Relaxed surfaces of Zr5Pt2In4 (Pnnm)

Miller indices refer to the conventional cell with roughly a = 17.4 Å, b = 7.6 Å, c = 7.0 Å. A slab's termination, or an adsorbate's site, needn't be the most stable one. Unless it was free, the lattice is the bulk crystal's, which may come from another functional.

A (100) slab (32 In, 16 Pt and 40 Zr atoms), relaxed in r2SCAN:
88
Lattice="7.004 0 0 0 15.1378 0 0 0 32.411" pbc="T T F"
Zr 3.502 14.985 7.855
Zr 0 14.853 7.966
In 1.905 12.588 8.3
In 5.099 12.588 8.3
In 1.829 5.199 8.584
In 5.174 5.199 8.584
Zr 3.502 2.71 8.754
Zr 3.502 10.052 8.867
Zr 0 2.835 9.086
Zr 0 10.397 9.124
In 1.6 7.912 9.911
In 5.404 7.912 9.911
In 1.731 0.524 10.191
In 5.273 0.524 10.191
Pt 2.018 3.36 10.929
Pt 4.986 3.36 10.929
Pt 2.029 11.001 10.871
Pt 4.975 11.001 10.871
Zr 0 13.041 11.119
Zr 0 5.385 11.244
Zr 3.502 5.782 11.337
Zr 3.502 13.342 11.35
Zr 0 9.546 12.214
Zr 3.502 9.118 12.313
Zr 0 1.992 12.368
Zr 3.502 1.589 12.517
Pt 1.518 7.193 12.763
Pt 5.486 7.193 12.763
Pt 1.512 14.739 12.844
Pt 5.492 14.739 12.844
In 1.812 4.256 13.611
In 5.192 4.256 13.611
In 1.76 11.85 13.579
In 5.244 11.85 13.579
Zr 3.502 6.583 14.691
Zr 3.502 14.114 14.762
Zr 0 6.48 14.879
In 1.747 9.104 14.98
In 5.257 9.104 14.98
Zr 0 14.051 14.976
In 1.744 1.493 15.088
In 5.26 1.493 15.088
Zr 0 3.784 16.205
Zr 3.502 3.784 16.205
Zr 0 11.353 16.205
Zr 3.502 11.353 16.205
In 1.744 6.076 17.323
In 5.26 6.076 17.323
Zr 0 8.656 17.435
In 1.747 13.603 17.431
In 5.257 13.603 17.431
Zr 0 1.089 17.532
Zr 3.502 8.593 17.649
Zr 3.502 0.986 17.72
In 1.812 3.313 18.8
In 5.192 3.313 18.8
In 1.76 10.856 18.832
In 5.244 10.856 18.832
Pt 1.518 0.376 19.648
Pt 5.486 0.376 19.648
Pt 1.512 7.968 19.567
Pt 5.492 7.968 19.567
Zr 3.502 5.98 19.894
Zr 0 5.576 20.043
Zr 3.502 13.588 20.098
Zr 0 13.161 20.197
Zr 3.502 1.787 21.074
Zr 3.502 9.364 21.061
Zr 0 2.184 21.167
Zr 0 9.666 21.292
Pt 2.018 4.209 21.482
Pt 4.986 4.209 21.482
Pt 2.029 11.706 21.54
Pt 4.975 11.706 21.54
In 1.731 7.045 22.22
In 5.273 7.045 22.22
In 1.6 14.794 22.5
In 5.404 14.794 22.5
Zr 0 4.734 23.325
Zr 0 12.309 23.287
Zr 3.502 12.655 23.544
Zr 3.502 4.859 23.657
In 1.829 2.37 23.827
In 5.174 2.37 23.827
In 1.905 10.118 24.111
In 5.099 10.118 24.111
Zr 0 7.854 24.445
Zr 3.502 7.722 24.556

A (100) slab (16 In, 8 Pt and 20 Zr atoms), relaxed in r2SCAN with the first 18 atoms held:
44
Lattice="7.004 0 0 0 7.5689 0 0 0 31.228" pbc="T T F"
In 1.697 7.084 12.432
In 5.307 7.084 12.432
Zr 0 4.768 13.562
Zr 3.502 4.88 13.747
In 1.77 2.264 13.84
In 5.233 2.264 13.84
Zr 0 0 15.023
Zr 3.502 0 15.023
In 1.77 5.305 16.205
In 5.233 5.305 16.205
Zr 3.502 2.689 16.298
Zr 0 2.801 16.483
In 1.697 0.485 17.613
In 5.307 0.485 17.613
Pt 2.005 3.432 18.413
Pt 4.999 3.432 18.413
Zr 0 5.406 18.81
Zr 3.502 5.808 18.958
In 1.636 6.13 7.414
In 5.368 6.13 7.414
Zr 0 1.077 7.645
Zr 3.502 0.882 7.981
In 1.851 3.367 8.743
In 5.153 3.367 8.743
Pt 1.466 0.388 9.749
Pt 5.538 0.388 9.749
Zr 3.502 5.909 10.051
Zr 0 5.542 10.185
Zr 3.502 1.807 11.089
Zr 0 2.253 11.2
Pt 1.988 4.167 11.616
Pt 5.016 4.167 11.616
Zr 0 1.993 19.851
Zr 3.502 1.659 20.027
Pt 1.484 7.208 20.369
Pt 5.52 7.208 20.369
In 1.772 4.287 21.099
In 5.231 4.287 21.099
Zr 3.502 6.616 22.165
Zr 0 6.45 22.506
In 1.701 1.429 22.774
In 5.303 1.429 22.774
Zr 3.502 3.712 23.421
Zr 0 3.669 23.491

A (010) slab (32 In, 16 Pt and 40 Zr atoms), relaxed in r2SCAN with the first 40 atoms held:
88
Lattice="7.004 0 0 0 17.411 0 0 0 30.2701" pbc="T T F"
Zr 0 8.705 11.769
Zr 3.502 8.705 11.769
Pt 2.005 3.391 12.122
Pt 4.999 3.391 12.122
In 1.805 11.296 12.254
In 5.199 11.296 12.254
Zr 0 1.461 12.753
Zr 3.502 1.276 12.865
In 1.77 16.228 13.29
In 5.233 16.228 13.29
Zr 0 13.624 13.391
Zr 0 4.77 13.531
Zr 3.502 13.475 13.793
Zr 3.502 4.918 13.932
In 1.732 7.523 14.033
In 5.272 7.523 14.033
Zr 0 9.981 14.458
Zr 3.502 10.166 14.57
In 1.697 2.591 15.069
In 5.307 2.591 15.069
Pt 1.497 12.096 15.201
Pt 5.507 12.096 15.201
Zr 0 0 15.554
Zr 3.502 0 15.554
Pt 1.497 5.315 15.906
Pt 5.507 5.315 15.906
In 1.697 14.82 16.039
In 5.307 14.82 16.039
Zr 3.502 7.245 16.537
Zr 0 7.43 16.649
In 1.732 9.888 17.074
In 5.272 9.888 17.074
Zr 3.502 12.493 17.175
Zr 3.502 3.936 17.315
Zr 0 12.641 17.577
Zr 0 3.787 17.717
In 1.77 1.183 17.818
In 5.233 1.183 17.818
Zr 3.502 16.135 18.243
Zr 0 15.95 18.354
In 1.662 2.562 7.495
In 5.342 2.562 7.495
Zr 3.502 0.139 7.993
Zr 0 0.022 8.127
In 1.767 14.824 8.406
In 5.237 14.824 8.406
Pt 1.652 5.277 8.463
Pt 5.352 5.277 8.463
Zr 0 7.338 9.148
Zr 3.502 7.333 9.052
In 1.693 9.968 9.314
In 5.311 9.968 9.314
Zr 3.502 3.876 9.761
Zr 3.502 12.439 9.754
Zr 0 12.615 10.015
Zr 0 3.854 10.084
In 1.761 1.18 10.273
In 5.243 1.18 10.273
Zr 3.502 16.145 10.704
Zr 0 15.905 10.852
In 1.84 6.14 11.347
In 5.164 6.14 11.347
Pt 1.993 14.017 11.389
Pt 5.011 14.017 11.389
In 1.742 6.159 18.8
In 5.262 6.159 18.8
Pt 1.979 14.025 18.964
Pt 5.025 14.025 18.964
Zr 3.502 8.645 19.365
Zr 0 8.765 19.361
In 1.869 11.263 19.722
In 5.135 11.263 19.722
Pt 1.962 3.341 19.787
Pt 5.042 3.341 19.787
Zr 0 1.426 20.31
Zr 3.502 1.214 20.423
Zr 0 4.861 20.921
Zr 0 13.539 20.946
Zr 3.502 5.147 21.065
In 1.69 16.214 21.063
In 5.314 16.214 21.063
Zr 3.502 13.585 21.238
In 1.637 7.46 21.808
In 5.367 7.46 21.808
Zr 0 10.152 21.93
Zr 3.502 10.091 22.018
Pt 1.695 12.106 22.611
Pt 5.309 12.106 22.611

A (310) slab (48 In, 24 Pt and 60 Zr atoms), relaxed in r2SCAN:
132
Lattice="7.004 0 0 0 28.6136 0 0 0 30.0442" pbc="T T F"
Zr 0 6.66 7.826
In 1.716 9.382 8.064
In 5.288 9.382 8.064
In 1.898 1.022 8.241
In 5.106 1.022 8.241
Zr 3.502 6.8 8.167
In 1.813 4.233 8.471
In 5.191 4.233 8.471
Zr 3.502 11.872 8.485
Zr 0 11.8 8.851
In 1.77 14.155 9.732
In 5.234 14.155 9.732
Zr 0 27.851 9.719
Zr 3.502 27.623 9.846
Pt 1.506 7.114 9.931
Pt 5.498 7.114 9.931
Zr 0 23.91 10.197
Pt 1.803 21.891 10.29
Pt 5.201 21.891 10.29
Zr 0 2.249 10.355
Zr 3.502 2.359 10.449
Zr 3.502 16.481 10.41
Zr 3.502 24.128 10.363
Zr 0 16.531 10.537
In 1.742 19.026 10.532
In 5.262 19.026 10.532
Pt 2.023 11.295 10.595
Pt 4.981 11.295 10.595
Zr 3.502 8.938 10.822
Zr 0 9.348 10.893
Pt 1.558 26.034 10.959
Pt 5.446 26.034 10.959
Zr 0 5.186 11.065
Zr 3.502 5.428 11.052
In 1.799 0.288 12.118
In 5.205 0.288 12.118
Zr 0 12.673 12.079
Zr 0 21.121 12.16
Zr 3.502 21.256 12.183
Zr 3.502 12.852 12.434
In 1.708 3.332 12.716
In 5.296 3.332 12.716
In 1.717 7.24 12.756
In 5.287 7.24 12.756
In 1.731 15.44 12.769
In 5.273 15.44 12.769
In 1.664 23.791 12.789
In 5.34 23.791 12.789
Zr 3.502 18.006 13.035
Zr 3.502 26.399 13.009
In 1.784 10.317 13.295
In 5.22 10.317 13.295
Zr 0 26.602 13.332
Zr 0 17.932 13.361
Zr 0 5.345 14.376
Pt 1.507 13.12 14.411
Pt 5.497 13.12 14.411
Zr 3.502 5.148 14.459
In 1.801 20.101 14.529
In 5.203 20.101 14.529
Zr 0 1.274 14.598
Zr 3.502 1.685 14.706
Pt 2.018 27.944 14.837
Pt 4.986 27.944 14.837
Zr 0 8.3 15.022
Zr 3.502 8.3 15.022
Zr 0 22.607 15.022
Zr 3.502 22.607 15.022
Pt 2.018 17.27 15.207
Pt 4.986 17.27 15.207
Zr 3.502 14.915 15.338
Zr 0 15.326 15.446
In 1.801 25.114 15.515
In 5.203 25.114 15.515
Pt 1.507 3.481 15.633
Pt 5.497 3.481 15.633
Zr 3.502 11.453 15.585
Zr 0 11.255 15.668
In 1.784 6.284 16.749
In 5.22 6.284 16.749
Zr 0 18.612 16.712
Zr 0 27.282 16.683
Zr 3.502 18.815 17.035
Zr 3.502 27.208 17.009
In 1.731 1.16 17.275
In 5.273 1.16 17.275
In 1.717 9.361 17.288
In 5.287 9.361 17.288
In 1.708 13.269 17.328
In 5.296 13.269 17.328
In 1.664 21.423 17.255
In 5.34 21.423 17.255
Zr 3.502 3.749 17.61
In 1.799 16.312 17.926
In 5.205 16.312 17.926
Zr 3.502 23.958 17.861
Zr 0 24.094 17.884
Zr 0 3.928 17.965
Zr 3.502 11.173 18.992
Zr 0 11.415 18.979
Pt 1.558 19.181 19.085
Pt 5.446 19.181 19.085
Zr 0 7.253 19.151
Zr 3.502 7.662 19.222
Pt 2.023 5.306 19.449
Pt 4.981 5.306 19.449
Zr 0 0.069 19.507
In 1.742 26.188 19.512
In 5.262 26.188 19.512
Zr 3.502 0.12 19.634
Zr 3.502 14.241 19.595
Zr 0 14.352 19.689
Zr 3.502 21.086 19.681
Zr 0 21.305 19.847
Pt 1.803 23.324 19.754
Pt 5.201 23.324 19.754
Pt 1.506 9.487 20.114
Pt 5.498 9.487 20.114
Zr 3.502 17.591 20.198
In 1.77 2.446 20.312
In 5.234 2.446 20.312
Zr 0 17.363 20.325
Zr 0 4.8 21.193
Zr 3.502 4.729 21.559
In 1.813 12.367 21.573
In 5.191 12.367 21.573
In 1.898 15.579 21.803
In 5.106 15.579 21.803
Zr 3.502 9.801 21.878
In 1.716 7.219 21.98
In 5.288 7.219 21.98
Zr 0 9.94 22.218

A (011) slab (48 In, 24 Pt and 60 Zr atoms), relaxed in r2SCAN with the first 66 atoms held:
132
Lattice="10.3123 0 0 0 17.411 0 0 0 31.0322" pbc="T T F"
In 0.06 9.888 11.806
In 5.216 16.228 11.806
Zr 3.101 10.166 12.208
Zr 8.257 15.95 12.208
In 5.953 11.296 12.535
In 0.797 14.82 12.535
Zr 8.725 3.787 12.641
Zr 3.568 4.918 12.641
Zr 8.827 12.641 12.736
Zr 3.671 13.475 12.736
Pt 5.914 3.391 12.772
Pt 0.758 5.315 12.772
In 1.509 2.591 13.193
In 6.665 6.115 13.193
Pt 1.275 12.096 13.251
Pt 6.431 14.02 13.251
Zr 4.352 1.276 13.366
Zr 9.508 7.43 13.366
In 7.448 1.183 13.872
In 2.292 7.523 13.872
Zr 0 0 14.11
Zr 5.156 8.705 14.11
In 8.02 9.888 14.348
In 2.864 16.228 14.348
Zr 0.804 9.981 14.854
Zr 5.96 16.135 14.854
Pt 3.881 3.391 14.969
Pt 9.037 5.315 14.969
In 3.648 11.296 15.026
In 8.804 14.82 15.026
Pt 9.555 12.096 15.448
Pt 4.398 14.02 15.448
Zr 6.641 3.936 15.484
Zr 1.485 4.77 15.484
Zr 6.744 12.493 15.579
Zr 1.588 13.624 15.579
In 9.515 2.591 15.685
In 4.359 6.115 15.685
Zr 2.056 1.461 16.012
Zr 7.212 7.245 16.012
In 5.096 1.183 16.413
In 10.252 7.523 16.413
Zr 7.934 0 16.68
Zr 2.778 8.705 16.68
In 5.615 9.888 16.947
In 0.459 16.228 16.947
Zr 8.656 10.166 17.348
Zr 3.5 15.95 17.348
In 1.196 11.296 17.676
In 6.352 14.82 17.676
Zr 3.968 3.787 17.781
Zr 9.124 4.918 17.781
Pt 1.157 3.391 17.913
Pt 6.313 5.315 17.913
Zr 4.07 12.641 17.876
Zr 9.227 13.475 17.876
In 7.064 2.591 18.334
In 1.908 6.115 18.334
Pt 6.831 12.096 18.392
Pt 1.674 14.02 18.392
Zr 9.907 1.276 18.506
Zr 4.751 7.43 18.506
In 2.691 1.183 19.012
In 7.847 7.523 19.012
Zr 5.555 0 19.251
Zr 0.399 8.705 19.251
Pt 0.444 3.419 7.801
Zr 3.188 3.758 7.778
Zr 8.344 4.948 7.778
Pt 5.6 5.287 7.801
In 6.176 2.512 7.931
In 1.02 6.194 7.931
Zr 9.029 1.324 8.285
Zr 3.873 7.382 8.285
In 1.816 1.043 8.472
In 6.972 7.662 8.472
Zr 4.657 0.028 9.115
Zr 9.814 8.677 9.115
In 2.36 9.944 9.079
In 7.516 16.173 9.079
Zr 5.499 10.09 9.68
In 8.378 11.334 9.742
In 3.222 14.782 9.742
Zr 0.343 16.026 9.68
Pt 8.583 3.371 9.852
Pt 3.427 5.334 9.852
Zr 1.042 3.899 10.362
Zr 6.198 4.807 10.362
Pt 3.871 12.101 10.384
Zr 1.115 12.495 10.412
Zr 6.271 13.621 10.412
Pt 9.028 14.016 10.384
In 3.895 2.554 10.599
In 9.051 6.152 10.599
Zr 6.773 1.465 10.919
Zr 1.616 7.241 10.919
In 9.818 1.113 11.255
In 4.662 7.592 11.255
Zr 7.465 8.744 11.519
Zr 2.309 17.373 11.519
In 3.289 9.884 19.471
In 8.445 16.233 19.471
Zr 6.394 9.968 19.975
Zr 1.238 16.149 19.975
Pt 9.321 3.373 20.173
Pt 4.165 5.333 20.173
In 9.216 11.265 20.175
In 4.06 14.852 20.175
Zr 1.826 3.857 20.521
Zr 6.982 4.848 20.521
Pt 4.813 12.096 20.632
Zr 1.967 12.413 20.629
Zr 7.124 13.703 20.629
Pt 9.969 14.02 20.632
In 4.81 2.648 20.912
In 9.966 6.057 20.912
Zr 7.658 1.364 21.053
Zr 2.502 7.342 21.053
In 0.44 1.264 21.653
In 5.596 7.442 21.653
Zr 8.533 8.711 21.757
Zr 3.377 17.406 21.757
In 0.971 9.724 22.352
Zr 4.08 10.218 22.428
Zr 9.236 15.898 22.428
In 6.128 16.393 22.352
In 6.981 11.194 22.885
Zr 9.853 12.635 22.895
Zr 4.697 13.481 22.895
In 1.825 14.923 22.885
Pt 2.297 12.108 23.212
Pt 7.454 14.008 23.212

A (201) slab (32 In, 16 Pt and 40 Zr atoms), relaxed in r2SCAN:
88
Lattice="7.5689 0 0 0 22.3464 0 0 0 25.1043" pbc="T T F"
In 5.321 10.68 7.733
Pt 7.129 16.165 7.833
Zr 6.403 18.779 7.899
In 6.076 21.864 7.882
Pt 4.193 4.925 7.979
In 7.119 5.623 7.976
Zr 4.857 7.612 7.971
In 4.177 16.666 8.087
Zr 5.931 2.806 8.292
Zr 5.739 13.934 8.351
In 3.268 0.707 8.53
In 0.537 11.844 8.508
Zr 3.846 19.927 8.63
Zr 7.493 8.757 8.694
In 2.158 6.779 8.818
In 1.589 17.94 8.811
Zr 1.85 3.626 8.864
Zr 1.686 14.753 8.872
Pt 3.437 12.518 8.98
Zr 1.092 20.966 9.238
Pt 0.353 1.26 9.3
Zr 2.796 9.894 9.387
Pt 4.136 2.898 10.277
Zr 4.851 5.514 10.417
Zr 6.59 16.654 10.355
Pt 7.206 13.849 10.577
In 6.073 19.762 10.646
In 5.286 8.541 10.758
Zr 5.425 11.684 10.805
Zr 5.594 0.621 10.916
In 4.241 14.66 10.937
In 7.127 3.427 11.031
Zr 0.03 6.515 11.175
Zr 3.726 17.733 11.166
Zr 1.97 12.436 11.381
Zr 2.13 1.393 11.467
In 0.491 9.679 11.497
In 3.301 20.848 11.498
Pt 0.379 21.645 11.738
In 2.253 4.539 11.842
In 1.528 15.708 11.823
Zr 2.691 7.56 11.962
Zr 1.016 18.894 12.075
Pt 3.417 10.176 12.172
Pt 7.202 11.973 12.933
Zr 4.801 3.255 13.029
Zr 6.475 14.589 13.142
In 5.313 6.441 13.282
In 6.037 17.611 13.262
Pt 4.163 0.504 13.366
In 7.086 1.302 13.606
In 4.275 12.47 13.607
Zr 5.914 20.756 13.637
Zr 5.755 9.714 13.723
Zr 7.511 4.417 13.938
Zr 3.815 15.635 13.929
In 3.342 18.722 14.074
In 0.457 7.49 14.167
Zr 1.81 21.528 14.188
Zr 1.64 10.466 14.3
In 1.502 13.608 14.346
In 2.289 2.387 14.459
Pt 3.421 8.3 14.527
Zr 2.805 5.495 14.75
Zr 1.067 16.635 14.687
Pt 0.352 19.252 14.827
Zr 6.581 12.256 15.717
Pt 4.137 20.89 15.804
Zr 4.877 1.183 15.867
Pt 7.221 9.631 16.124
Zr 5.47 7.396 16.232
Zr 5.634 18.523 16.24
In 5.373 4.21 16.293
In 5.943 15.37 16.287
Zr 3.708 13.393 16.41
Zr 0.061 2.222 16.474
In 4.321 10.305 16.596
In 7.053 21.443 16.574
Zr 1.955 8.215 16.753
Zr 2.146 19.343 16.813
In 0.392 5.483 17.018
Zr 1.072 14.537 17.133
In 3.334 16.526 17.128
Pt 0.408 17.224 17.125
In 2.292 0.285 17.222
Zr 2.618 3.37 17.205
Pt 3.345 5.985 17.271
In 1.536 11.47 17.371

A (111) slab (48 In, 24 Pt and 60 Zr atoms), relaxed in r2SCAN with the first 51 atoms held:
132
Lattice="10.3123 0 0 4.757 18.154 0 0 0 30.1267" pbc="T T F"
In 12.777 10.872 11.919
Pt 11.188 15.145 12.037
In 9.116 6.874 12.132
Zr 5.561 10.818 12.43
Zr 11.969 7.865 12.766
In 8.405 12.03 12.968
In 4.697 8.018 13.23
Zr 4.352 1.434 13.468
Pt 5.914 3.631 13.497
Zr 8.725 4.048 13.484
Pt 3.999 12.678 13.599
In 1.509 2.744 13.675
In 7.621 16.952 13.714
Zr 0 0 13.821
Zr 3.568 5.133 13.804
Zr 7.535 9.077 13.821
Zr 11.501 13.021 13.837
In 7.448 1.202 13.927
Pt 11.07 5.476 14.042
In 13.561 15.41 13.966
Pt 9.155 14.523 14.144
Zr 6.345 14.106 14.157
Zr 10.717 16.72 14.173
In 10.372 10.136 14.411
In 6.665 6.124 14.673
Zr 3.101 10.289 14.875
Zr 9.508 7.336 15.211
In 5.953 11.28 15.509
Pt 3.881 3.009 15.605
In 2.292 7.282 15.722
Zr 2.056 0.862 16.058
In 9.515 2.039 16.065
Pt 9.037 4.854 16.149
Zr 8.827 12.513 16.082
In 5.216 16.216 16.207
Zr 6.641 3.385 16.253
Zr 5.156 8.349 16.286
Zr 3.671 13.313 16.318
Zr 12.691 17.426 16.286
In 5.096 0.482 16.365
Pt 11.588 11.844 16.422
Zr 1.485 4.186 16.489
In 11.109 14.66 16.507
Zr 8.257 15.836 16.513
In 8.02 9.416 16.849
Pt 6.431 13.69 16.967
In 4.359 5.418 17.063
Zr 11.116 9.362 17.361
Zr 7.212 6.41 17.696
In 3.648 10.574 17.898
In 10.252 6.562 18.16
Zr 10.152 12.297 7.774
In 12.958 13.443 8.1
In 9.212 9.461 8.275
In 7.494 0.194 8.615
Zr 9.036 2.858 8.605
In 6.203 4.085 8.576
In 1.828 2.556 8.703
Pt 10.777 4.989 8.724
Zr 3.23 5.342 8.799
Pt 8.621 14.107 8.855
In 7.971 16.868 8.868
Zr 4.655 1.431 9.03
Zr 8.44 6.516 9.008
Zr 5.892 14.48 9.015
Zr 12.128 10.62 9.057
Pt 5.661 6.739 9.216
Zr 10.987 15.583 9.245
Zr 5.084 18.042 9.192
In 4.722 11.573 9.303
Pt 13.763 15.921 9.296
In 11.466 7.648 9.388
Zr 7.739 11.742 9.939
Zr 3.991 8.706 10.189
In 7.038 8.786 10.581
Pt 8.59 4.415 10.679
In 10.67 12.736 10.683
Zr 6.781 2.296 11.175
In 3.913 3.439 11.178
Zr 13.602 13.958 11.193
Zr 2.308 0.7 11.326
Zr 11.369 4.855 11.304
Pt 3.439 6.3 11.253
In 9.939 17.663 11.267
In 9.837 1.889 11.395
Zr 9.87 9.779 11.372
Zr 8.432 14.825 11.441
Pt 6.01 13.322 11.473
Zr 6.248 5.679 11.566
In 5.554 16.152 11.608
Zr 12.999 17.333 11.585
Pt 1.149 2.152 18.442
Zr 3.988 2.597 18.401
Zr 14.648 18.144 18.451
In 7.025 1.251 18.58
Pt 9.541 11.228 18.568
In 13.187 15.484 18.621
Zr 9.134 3.642 18.736
Zr 2.841 7.61 18.742
Zr 6.71 11.527 18.706
Zr 10.331 16.658 18.732
In 8.788 13.985 18.917
In 7.492 17.894 18.868
Pt 6.345 4.031 18.972
Zr 11.861 12.679 19.045
Pt 4.396 13.057 19.13
Zr 5.978 15.291 19.085
In 1.941 4.669 19.504
In 5.645 8.637 19.474
Zr 8.666 8.826 19.822
Zr 4.845 5.851 20.236
Pt 9.318 1.528 20.619
In 11.534 9.762 20.658
In 7.939 5.922 20.854
Zr 12.409 17.491 20.861
Zr 1.867 1.845 21.046
Zr 4.18 11.051 20.958
In 4.821 0.584 21.11
Pt 4.168 3.368 21.06
Zr 10.833 6.856 21.053
Pt 6.972 10.568 21.126
Zr 9.35 11.932 21.146
Zr 8.108 15.992 21.171
Zr 6.95 2.842 21.256
Zr 13.959 14.393 21.364
In 10.833 14.853 21.445
In 5.187 17.235 21.453
Pt 12.137 12.378 21.607
In 6.507 13.327 21.567
In 10.081 3.965 21.882
In 3.386 8.002 21.869
Zr 2.582 5.052 22.352

A (211) slab (48 In, 24 Pt and 60 Zr atoms), relaxed in r2SCAN with the first 54 atoms held:
132
Lattice="10.3123 0 0 -0.7983 20.22 0 0 0 29.012" pbc="T T F"
Pt 3.201 17.577 11.927
In 9.574 14.914 12.095
Zr 5.843 7.918 12.235
Zr 8.71 12.004 12.187
Zr 0.39 17.852 12.241
Pt 8.239 9.367 12.492
Zr 2.302 14.949 12.582
Zr 0.687 8.636 12.659
In 1.494 11.826 12.67
Zr 5.546 18.826 12.816
Pt 8.357 19.234 12.905
In 2.45 20.137 12.949
In 7.621 1.474 13.081
In 5.155 15.756 13.438
Zr 0.405 1.137 13.469
Zr 4.757 2.614 13.477
Zr 9.109 4.091 13.485
In 3.561 9.692 13.516
Zr 4.358 12.724 13.477
In 1.893 3.754 13.873
In 6.266 5.311 14.005
Pt 0.359 6.214 14.049
Zr 3.169 6.622 14.137
In 7.222 13.621 14.284
Zr 8.029 16.811 14.295
Zr 6.413 10.499 14.372
Pt 0.477 16.08 14.461
Zr 8.325 7.596 14.713
Zr 2.873 17.53 14.719
Zr 0.006 13.444 14.766
In 9.454 10.534 14.859
Pt 5.515 7.871 15.027
In -0.001 18.79 15.23
In 5.216 0.153 15.318
Pt 5.633 17.737 15.44
Zr 7.458 19.929 15.523
In 2.849 14.489 15.583
Zr 2.378 1.307 15.69
Zr 1.979 11.417 15.69
In 1.109 8.345 15.797
Zr 6.813 2.904 15.858
Pt 8.638 5.097 15.941
In 9.853 2.461 16.062
In 3.96 4.044 16.15
Pt 8.756 14.963 16.353
In 4.817 12.3 16.521
Zr 3.953 9.39 16.614
Zr 1.086 5.304 16.661
Zr 5.946 15.238 16.668
Pt 3.482 6.754 16.919
Zr 7.857 12.335 17.008
Zr 6.242 6.022 17.085
In 7.049 9.213 17.097
Zr 0.789 16.212 17.243
Pt 7.839 20.102 7.777
Zr 5.969 0.405 8.098
In 8.104 2.647 8.327
In 6.279 14.477 8.295
Zr 6.946 17.569 8.284
Zr 0.766 1.142 8.486
Pt 3.474 1.512 8.621
In 1.969 4.07 8.554
In -0.373 18.254 8.831
Zr 5.129 3.599 8.987
Zr 3.471 6.672 9.12
Zr 9.451 5.247 9.159
In 6.601 6.35 9.16
In 8.315 12.29 9.159
Zr 8.957 15.277 9.239
In 0.668 7.962 9.433
In 1.553 16.132 9.685
Pt 5.213 8.685 9.777
Zr 8.023 9.112 9.846
Zr 2.489 19.324 9.848
Pt 5.245 18.698 9.998
Zr 0.856 13.12 10.084
In 3.855 13.091 10.198
Zr 4.608 16.039 10.237
Zr 2.834 10.126 10.369
Zr 7.673 20.178 10.373
Pt 0.073 10.51 10.553
In 5.553 1.175 10.931
In 9.967 2.791 10.857
Pt 0.916 0.137 10.968
Zr 2.701 2.362 11.14
In 5.901 11.045 11.135
Zr 7.097 3.903 11.225
In 7.538 17.1 11.203
Zr 6.643 14.084 11.366
Zr 1.232 5.514 11.477
Pt 3.046 7.665 11.515
In 4.305 5.042 11.582
In 8.679 6.622 11.744
Pt 3.605 16.581 17.402
In 8.014 17.532 17.396
In 2.084 19.067 17.491
Zr -0.335 10.098 17.789
In 9.171 7.07 17.908
Zr 5.179 18.745 17.892
Zr -0.779 20.177 17.868
Zr 4.365 1.481 17.952
In 0.439 13.052 18.016
In 7.506 1.104 18.294
In 1.503 2.679 18.319
Pt 5.93 3.61 18.479
Zr 8.714 4.023 18.575
Zr 3.391 14.155 18.725
Zr 1.747 7.852 18.835
Pt 6.178 13.525 18.867
In 2.428 10.978 19.048
Zr 8.521 14.969 19.089
Zr 3.607 4.966 19.178
Zr 5.419 10.949 19.167
Pt 0.819 5.271 19.445
In 4.745 7.934 19.418
Pt 1.022 15.313 19.655
In 5.687 16.156 19.798
Zr 7.636 8.75 19.918
Zr 2.855 17.312 19.895
In 8.295 11.728 19.971
Zr 2.091 0.259 20.115
In -0.292 17.745 20.08
Zr 7.279 18.875 20.073
Pt 3.758 2.449 20.402
In 6.61 5.788 20.407
In 4.351 20.017 20.641
In 9.502 1.261 20.747
Zr 6.537 2.587 20.841
In 0.084 9.551 20.782
Zr 9.483 6.608 20.959
Zr 1.336 3.374 21.22
Pt 8.898 3.973 21.211

A (210) slab (32 In, 16 Pt and 40 Zr atoms), relaxed in r2SCAN with the first 32 atoms held:
88
Lattice="7.004 0 0 0 23.0715 0 0 0 26.0526" pbc="T T F"
In 1.697 6.603 11.146
In 5.307 6.603 11.146
Zr 0 16.746 11.548
Zr 3.502 16.959 11.511
In 1.805 11.746 11.69
In 5.199 11.746 11.69
Zr 3.502 9.092 11.959
Zr 3.502 20.424 11.951
Zr 0 20.799 12.156
In 1.77 2.588 12.279
In 5.233 2.588 12.279
Pt 2.005 22.764 12.315
Pt 4.999 22.764 12.315
Zr 0 9.243 12.359
In 1.732 14.612 12.841
In 5.272 14.612 12.841
Zr 0 4.966 13.212
Zr 3.502 4.966 13.212
In 1.732 18.392 13.583
In 5.272 18.392 13.583
Zr 0 0.689 14.064
In 1.77 7.344 14.144
In 5.233 7.344 14.144
Pt 2.005 10.239 14.109
Pt 4.999 10.239 14.109
Zr 0 12.204 14.267
Zr 3.502 0.841 14.465
Zr 3.502 12.58 14.473
In 1.805 21.258 14.734
In 5.199 21.258 14.734
Zr 3.502 16.045 14.913
Zr 0 16.258 14.876
Zr 3.502 23.026 7.571
Zr 0 0.05 7.753
In 1.871 13.26 7.937
In 5.133 13.26 7.937
In 1.796 2.425 8.128
In 5.208 2.425 8.128
Pt 1.814 5.278 8.467
Pt 5.19 5.278 8.467
Zr 0 18.876 8.572
Zr 0 7.282 8.692
In 1.761 16.324 8.793
In 5.243 16.324 8.793
Zr 3.502 7.481 8.869
Zr 3.502 18.859 8.938
Zr 0 11.232 9.102
Zr 3.502 11.005 9.161
In 1.75 21.413 9.461
In 5.254 21.413 9.461
Pt 1.557 9.2 9.915
Pt 5.446 9.2 9.915
Zr 0 4.102 10.113
Zr 3.502 4.205 10.184
Zr 3.502 0.83 10.35
Zr 0 14.019 10.308
Zr 3.502 14.093 10.363
Zr 0 0.695 10.645
Pt 1.5 18.833 10.745
Pt 5.504 18.833 10.745
In 1.684 3.321 15.167
In 5.32 3.321 15.167
Pt 1.504 14.187 15.655
Pt 5.5 14.187 15.655
Zr 0 9.289 15.823
Zr 3.502 18.929 16.04
Zr 3.502 9.273 16.14
Zr 0 18.981 16.111
Zr 0 5.717 16.208
Zr 3.502 5.744 16.208
Pt 1.55 0.745 16.493
Pt 5.454 0.745 16.493
In 1.643 11.595 17.102
In 5.361 11.595 17.102
Zr 0 21.783 17.322
Zr 3.502 22.034 17.261
Zr 3.502 2.484 17.497
Zr 3.502 14.077 17.466
In 1.822 16.698 17.622
In 5.182 16.698 17.622
Zr 0 2.658 17.703
Zr 0 14.184 17.815
Pt 1.811 4.65 17.919
Pt 5.193 4.65 17.919
In 1.673 7.587 17.856
In 5.331 7.587 17.856
In 1.88 19.767 18.468
In 5.124 19.767 18.468
